Relaxed structures from a DFT study of BOC(CH3)(CHC(CH3)(O)) adsorbed on Cu(111)

They can include metastable forms and reference structures, such as a clean host or a free molecule. Learned potentials proposed many of the starting structures, and made any amorphous part.

A slab (BC5Cu64H7O2), relaxed in rev-vdW-DF2 with the first 32 atoms held:
79
Lattice="10.2041 0 0 -5.102 8.837 0 0 0 25" pbc="T T F"
Cu 1.276 0.736 6
Cu 3.826 0.736 6
Cu 6.378 0.736 6
Cu 8.929 0.736 6
Cu 0 2.946 6
Cu 2.551 2.946 6
Cu 5.102 2.946 6
Cu 7.653 2.946 6
Cu -1.276 5.155 6
Cu 1.275 5.155 6
Cu 3.826 5.155 6
Cu 6.378 5.155 6
Cu -2.551 7.364 6
Cu 0 7.364 6
Cu 2.551 7.364 6
Cu 5.102 7.364 6
Cu 0 0 8.083
Cu 2.551 0 8.083
Cu 5.102 0 8.083
Cu 7.653 0 8.083
Cu -1.276 2.209 8.083
Cu 1.275 2.209 8.083
Cu 3.826 2.209 8.083
Cu 6.378 2.209 8.083
Cu -2.551 4.418 8.083
Cu 0 4.418 8.083
Cu 2.551 4.418 8.083
Cu 5.102 4.418 8.083
Cu -3.827 6.628 8.083
Cu -1.276 6.628 8.083
Cu 1.276 6.628 8.083
Cu 3.826 6.628 8.083
Cu 5.075 1.493 10.132
Cu 7.62 1.494 10.149
Cu -1.308 3.706 10.148
Cu 6.354 3.707 10.137
Cu 5.072 5.909 10.15
Cu -1.309 8.113 10.096
Cu -0.032 1.49 10.153
Cu 2.517 1.5 10.169
Cu 1.252 3.695 10.185
Cu 3.779 3.695 10.174
Cu -2.581 5.919 10.162
Cu -0.04 5.92 10.162
Cu 2.513 5.912 10.151
Cu -3.847 8.111 10.156
Cu 1.23 8.119 10.16
Cu 3.791 8.12 10.155
Cu 1.21 0.739 12.206
Cu 3.818 0.774 12.157
Cu 6.347 0.77 12.221
Cu 8.878 0.758 12.221
Cu -0.057 2.966 12.211
Cu 5.091 2.985 12.172
Cu 7.613 2.971 12.221
Cu -1.321 5.168 12.224
Cu 1.228 5.192 12.221
Cu 3.784 5.19 12.205
Cu 6.333 5.176 12.213
Cu 2.504 7.389 12.222
Cu 5.049 7.38 12.221
Cu 2.506 2.974 12.334
Cu -2.612 7.37 12.28
Cu -0.047 7.395 12.277
B -1.392 8.218 13.636
O 2.802 2.236 14.414
H 4.631 4.462 14.957
O -1.326 8.418 14.969
C 3.673 2.583 15.24
H 2.911 4.583 15.392
H 1.213 7.804 15.468
C 3.838 4.034 15.601
C 4.691 0.302 15.688
C 4.619 1.65 15.837
C 0.64 8.277 16.288
H 5.384 2.089 16.479
H 4.148 4.171 16.647
H 6.427 0.012 16.923
H 0.18 7.462 16.868

A slab (BC5Cu64H7O2), relaxed in rev-vdW-DF2 with the first 32 atoms held:
79
Lattice="10.2041 0 0 -5.102 8.837 0 0 0 25" pbc="T T F"
Cu 1.276 0.736 6
Cu 3.826 0.736 6
Cu 6.378 0.736 6
Cu 8.929 0.736 6
Cu 0 2.946 6
Cu 2.551 2.946 6
Cu 5.102 2.946 6
Cu 7.653 2.946 6
Cu -1.276 5.155 6
Cu 1.275 5.155 6
Cu 3.826 5.155 6
Cu 6.378 5.155 6
Cu -2.551 7.364 6
Cu 0 7.364 6
Cu 2.551 7.364 6
Cu 5.102 7.364 6
Cu 0 0 8.083
Cu 2.551 0 8.083
Cu 5.102 0 8.083
Cu 7.653 0 8.083
Cu -1.276 2.209 8.083
Cu 1.275 2.209 8.083
Cu 3.826 2.209 8.083
Cu 6.378 2.209 8.083
Cu -2.551 4.418 8.083
Cu 0 4.418 8.083
Cu 2.551 4.418 8.083
Cu 5.102 4.418 8.083
Cu -3.827 6.628 8.083
Cu -1.276 6.628 8.083
Cu 1.276 6.628 8.083
Cu 3.826 6.628 8.083
Cu 5.068 1.493 10.138
Cu -1.31 3.705 10.147
Cu 6.349 3.707 10.136
Cu 5.072 5.91 10.149
Cu -3.856 8.116 10.133
Cu -1.311 8.115 10.122
Cu -0.021 1.484 10.159
Cu 2.515 1.507 10.163
Cu 7.622 1.497 10.151
Cu 1.255 3.693 10.184
Cu 3.781 3.694 10.176
Cu -2.587 5.929 10.165
Cu -0.036 5.91 10.151
Cu 2.516 5.911 10.152
Cu 1.239 8.123 10.153
Cu 3.798 8.121 10.155
Cu 3.825 0.761 12.184
Cu 6.345 0.765 12.216
Cu 8.878 0.761 12.219
Cu -0.065 2.968 12.2
Cu 5.088 2.974 12.188
Cu 7.61 2.975 12.224
Cu -1.321 5.183 12.217
Cu 1.226 5.197 12.209
Cu 3.789 5.195 12.194
Cu 6.337 5.177 12.215
Cu -0.04 7.388 12.224
Cu 2.506 7.392 12.218
Cu 5.05 7.38 12.223
Cu 1.21 0.736 12.254
Cu 2.509 2.979 12.344
Cu -2.602 7.386 12.271
B 2.577 0.088 13.633
O 2.503 2.933 14.51
O 2.696 0.147 14.977
H 4.938 4.542 15.083
C 3.47 3.013 15.295
H 3.301 5.148 15.443
H -0.17 7.609 15.399
C 3.807 0.541 15.681
C 4.024 4.359 15.68
C 4.148 1.844 15.839
C -0.544 8.226 16.238
H 5.029 2.034 16.455
H 4.311 4.398 16.741
H -1.214 7.583 16.83
H 0.303 8.55 16.853

A slab (BC5Cu64H7O2), relaxed in rev-vdW-DF2 with the first 32 atoms held:
79
Lattice="10.2041 0 0 -5.102 8.837 0 0 0 25" pbc="T T F"
Cu 1.276 0.736 6
Cu 3.826 0.736 6
Cu 6.378 0.736 6
Cu 8.929 0.736 6
Cu 0 2.946 6
Cu 2.551 2.946 6
Cu 5.102 2.946 6
Cu 7.653 2.946 6
Cu -1.276 5.155 6
Cu 1.275 5.155 6
Cu 3.826 5.155 6
Cu 6.378 5.155 6
Cu -2.551 7.364 6
Cu 0 7.364 6
Cu 2.551 7.364 6
Cu 5.102 7.364 6
Cu 0 0 8.083
Cu 2.551 0 8.083
Cu 5.102 0 8.083
Cu 7.653 0 8.083
Cu -1.276 2.209 8.083
Cu 1.275 2.209 8.083
Cu 3.826 2.209 8.083
Cu 6.378 2.209 8.083
Cu -2.551 4.418 8.083
Cu 0 4.418 8.083
Cu 2.551 4.418 8.083
Cu 5.102 4.418 8.083
Cu -3.827 6.628 8.083
Cu -1.276 6.628 8.083
Cu 1.276 6.628 8.083
Cu 3.826 6.628 8.083
Cu -0.039 1.495 10.139
Cu 7.619 1.492 10.142
Cu 1.239 3.702 10.148
Cu -2.578 5.903 10.129
Cu -0.032 5.908 10.125
Cu -3.852 8.111 10.142
Cu 2.533 1.481 10.175
Cu 5.057 1.485 10.186
Cu -1.313 3.715 10.16
Cu 3.797 3.701 10.152
Cu 6.346 3.697 10.152
Cu 2.516 5.912 10.155
Cu 5.074 5.912 10.152
Cu -1.303 8.134 10.168
Cu 1.233 8.116 10.159
Cu 3.792 8.122 10.151
Cu 1.208 0.756 12.176
Cu 6.358 0.761 12.209
Cu 8.887 0.762 12.223
Cu -0.044 2.966 12.21
Cu 2.506 2.985 12.193
Cu 5.068 2.984 12.215
Cu 7.614 2.965 12.218
Cu 1.242 5.172 12.228
Cu 3.789 5.18 12.218
Cu 6.333 5.172 12.221
Cu -2.619 7.374 12.215
Cu -0.01 7.37 12.239
Cu 2.519 7.388 12.218
Cu 5.055 7.388 12.218
Cu -1.313 5.167 12.255
Cu 3.783 0.773 12.354
B -1.31 6.686 13.636
O 3.703 0.62 14.515
H 1.098 1.974 15.045
O -1.395 6.669 14.982
C 2.74 0.64 15.309
H 2.66 2.787 15.325
C 2.04 1.934 15.626
H 6.761 5.129 15.66
C -2.456 6.999 15.779
C -2.894 8.274 15.934
C -3.049 5.807 16.439
H -3.738 8.408 16.611
H 1.772 2.004 16.691
H -2.27 5.248 16.981
H 6.347 6.081 17.125

A slab (BC5Cu64H7O2), relaxed in rev-vdW-DF2 with the first 32 atoms held:
79
Lattice="10.2041 0 0 -5.102 8.837 0 0 0 25" pbc="T T F"
Cu 1.276 0.736 6
Cu 3.826 0.736 6
Cu 6.378 0.736 6
Cu 8.929 0.736 6
Cu 0 2.946 6
Cu 2.551 2.946 6
Cu 5.102 2.946 6
Cu 7.653 2.946 6
Cu -1.276 5.155 6
Cu 1.275 5.155 6
Cu 3.826 5.155 6
Cu 6.378 5.155 6
Cu -2.551 7.364 6
Cu 0 7.364 6
Cu 2.551 7.364 6
Cu 5.102 7.364 6
Cu 0 0 8.083
Cu 2.551 0 8.083
Cu 5.102 0 8.083
Cu 7.653 0 8.083
Cu -1.276 2.209 8.083
Cu 1.275 2.209 8.083
Cu 3.826 2.209 8.083
Cu 6.378 2.209 8.083
Cu -2.551 4.418 8.083
Cu 0 4.418 8.083
Cu 2.551 4.418 8.083
Cu 5.102 4.418 8.083
Cu -3.827 6.628 8.083
Cu -1.276 6.628 8.083
Cu 1.276 6.628 8.083
Cu 3.826 6.628 8.083
Cu -0.03 1.486 10.132
Cu 2.519 1.491 10.137
Cu 1.253 3.702 10.123
Cu -2.593 5.915 10.138
Cu -0.025 5.911 10.141
Cu 5.066 5.906 10.139
Cu 3.795 8.113 10.147
Cu 5.066 1.492 10.157
Cu 7.622 1.505 10.182
Cu -1.316 3.691 10.161
Cu 3.783 3.696 10.161
Cu 6.355 3.693 10.18
Cu 2.523 5.91 10.153
Cu -3.866 8.132 10.162
Cu -1.312 8.123 10.157
Cu 1.246 8.12 10.155
Cu 6.33 0.749 12.212
Cu 8.898 0.725 12.194
Cu 3.788 0.756 12.231
Cu -0.031 2.991 12.176
Cu 5.049 2.968 12.22
Cu -1.319 5.212 12.161
Cu 1.236 5.188 12.215
Cu 3.787 5.177 12.222
Cu 6.328 5.189 12.206
Cu -2.596 7.389 12.218
Cu -0.039 7.389 12.218
Cu 2.509 7.381 12.221
Cu 5.058 7.369 12.222
Cu 1.232 0.736 12.269
Cu 2.509 2.978 12.267
Cu 7.609 2.972 12.328
B 1.182 2.21 13.638
O 8.456 2.873 14.395
O 1.023 2.354 14.971
H -2.765 5.551 14.951
C -1.612 3.787 15.236
H 6.48 4.124 15.403
H 2.844 4.219 15.502
C 7.419 4.655 15.603
C 0.865 3.501 15.7
C -0.332 4.124 15.845
C 2.139 3.961 16.313
H -0.328 4.999 16.496
H -2.742 4.999 16.645
H 2.6 3.146 16.891
H 1.99 4.837 16.954
